Relaxed crystal structures

P4Se5 (Pna21), relaxed in HSE06+D3:
{"group": "Pna2_1", "cell": {"a": 12.574, "b": 6.506, "c": 10.895}, "sites": [["P", "4a", 0.0563, 0.0037, 0], ["P", "4a", 0.0979, 0.0975, 0.1894], ["P", "4a", 0.1064, 0.685, 0.056], ["P", "4a", 0.1739, 0.5323, 0.522], ["Se", "4a", 0.0091, 0.3241, 0.285], ["Se", "4a", 0.0668, 0.7752, 0.255], ["Se", "4a", 0.1917, 0.136, 0.8958], ["Se", "4a", 0.2142, 0.1947, 0.5369], ["Se", "4a", 0.2285, 0.6718, 0.7018]]}

SiSeS (Pna21), relaxed in HSE06+D3:
{"group": "Pna2_1", "cell": {"a": 16.886, "b": 5.479, "c": 9.67}, "sites": [["Si", "4a", 0.08, 0.2733, 0], ["Si", "4a", 0.2466, 0.2976, 0.0052], ["Si", "4a", 0.4134, 0.2742, -0.0005], ["S", "4a", -0.0095, 0.4599, 0.1132], ["S", "4a", 0.1651, 0.0858, 0.1231], ["S", "4a", 0.3259, 0.0792, 0.8863], ["Se", "4a", 0.0033, 0.0204, 0.8713], ["Se", "4a", 0.1609, 0.527, 0.8811], ["Se", "4a", 0.3346, 0.5228, 0.1269]]}

AlSBr (Pna21), relaxed in HSE06+D3:
{"group": "Pna2_1", "cell": {"a": 17.59, "b": 5.513, "c": 10.09}, "sites": [["Al", "4a", 0.0831, 0.2333, 0.0319], ["Al", "4a", 0.2491, 0.1656, 0], ["Al", "4a", 0.4174, 0.1834, -0.001], ["S", "4a", 0.0032, 0.4782, 0.1271], ["S", "4a", 0.1641, -0.0144, 0.1214], ["S", "4a", 0.335, -0.0179, 0.8823], ["Br", "4a", -0.0045, 0.0255, 0.8829], ["Br", "4a", 0.1681, 0.444, 0.8792], ["Br", "4a", 0.3305, 0.44, 0.125]]}

Be3BrCl5 (Pna21), relaxed in HSE06+D3:
{"group": "Pna2_1", "cell": {"a": 15.666, "b": 5.203, "c": 9.909}, "sites": [["Be", "4a", 0.0821, 0.2497, 0], ["Be", "4a", 0.252, 0.2467, 0.0006], ["Be", "4a", 0.4171, 0.2471, -0.001], ["Cl", "4a", -0.0003, 0.4632, 0.109], ["Cl", "4a", -0.0004, 0.0441, 0.8876], ["Br", "4a", 0.1665, 0.0168, 0.1238], ["Cl", "4a", 0.1674, 0.4507, 0.8906], ["Cl", "4a", 0.335, 0.4591, 0.1092], ["Cl", "4a", 0.3342, 0.0355, 0.8902]]}

BeIBr (Pna21), relaxed in HSE06+D3:
{"group": "Pna2_1", "cell": {"a": 16.99, "b": 5.678, "c": 11.036}, "sites": [["Be", "4a", 0.0802, 0.253, -0.0043], ["Be", "4a", 0.2469, 0.2537, 0.001], ["Be", "4a", 0.4133, 0.2507, 0], ["Br", "4a", -0.0025, 0.4569, 0.1036], ["Br", "4a", 0.1624, 0.0505, 0.106], ["Br", "4a", 0.3296, 0.0407, 0.8972], ["I", "4a", -0.0044, 0.0155, 0.8718], ["I", "4a", 0.1652, 0.4956, 0.8759], ["I", "4a", 0.3306, 0.4913, 0.125]]}

Be3I4Br2 (Pna21), relaxed in HSE06+D3:
{"group": "Pna2_1", "cell": {"a": 17.286, "b": 5.778, "c": 10.975}, "sites": [["Be", "4a", 0.0828, 0.2495, -0.0013], ["Be", "4a", 0.2468, 0.2529, -0.0003], ["Be", "4a", 0.4188, 0.2534, 0], ["Br", "4a", 0.0008, 0.4482, 0.1072], ["Br", "4a", 0.165, 0.0511, 0.107], ["I", "4a", 0.3332, 0.0222, 0.8792], ["I", "4a", 0.0006, 0.0103, 0.8758], ["I", "4a", 0.1646, 0.4925, 0.8779], ["I", "4a", 0.3326, 0.48, 0.1221]]}

Mo3SeS5 (Pna21), relaxed in HSE06+D3:
{"group": "Pna2_1", "cell": {"a": 5.422, "b": 9.389, "c": 12.042}, "sites": [["Mo", "4a", 0.3349, -0.002, 0.25], ["Mo", "4a", 0.3312, 0.3351, 0.2505], ["Mo", "4a", 0.3337, 0.6668, 0.2492], ["S", "4a", 0.6668, -0.0026, 0.3784], ["Se", "4a", 0.6666, 0.335, 0.3913], ["S", "4a", 0.6666, 0.6682, 0.378], ["S", "4a", 0.6662, 0.0002, 0.1212], ["S", "4a", 0.6663, 0.3335, 0.1236], ["S", "4a", 0.6674, 0.6664, 0.1212]]}

Be3I4Br2 (Pna21), relaxed in HSE06+D3:
{"group": "Pna2_1", "cell": {"a": 17.291, "b": 5.679, "c": 11.145}, "sites": [["Be", "4a", 0.0853, 0.2479, 0], ["Be", "4a", 0.249, 0.241, 0.0037], ["Be", "4a", 0.4211, 0.243, -0.0001], ["Br", "4a", 0.0043, 0.4618, 0.1027], ["Br", "4a", 0.1689, 0.4526, 0.8981], ["I", "4a", 0.3342, 0.0084, 0.8827], ["I", "4a", 0.0019, 0.0183, 0.8744], ["I", "4a", 0.1652, 0.0033, 0.1238], ["I", "4a", 0.3358, 0.4668, 0.1255]]}

Be3I4Br2 (I-42d), relaxed in HSE06+D3:
{"group": "I-42d", "cell": {"a": 5.751, "c": 30.557}, "sites": [["Be", "4a", 0, 0, 0], ["Be", "8c", 0, 0, 0.3373], ["Br", "8d", 0.2931, 0.25, 0.125], ["I", "16e", 0.2629, 0.2553, 0.4555]]}

Be3I4Br2 (Pna21), relaxed in HSE06+D3:
{"group": "Pna2_1", "cell": {"a": 6.616, "b": 8.12, "c": 18.986}, "sites": [["Be", "4a", 0.0611, 0.1197, 0.117], ["Be", "4a", 0.0678, 0.1337, 0.4618], ["Be", "4a", 0.0805, 0.1251, 0.7951], ["Br", "4a", 0.0378, 0.1021, 0.0023], ["Br", "4a", 0.1148, 0.6589, -0.0016], ["I", "4a", 0.069, 0.1235, 0.3355], ["I", "4a", 0.0799, 0.6305, 0.3375], ["I", "4a", 0.0794, 0.1224, 0.6687], ["I", "4a", 0.0933, 0.6291, 0.6542]]}
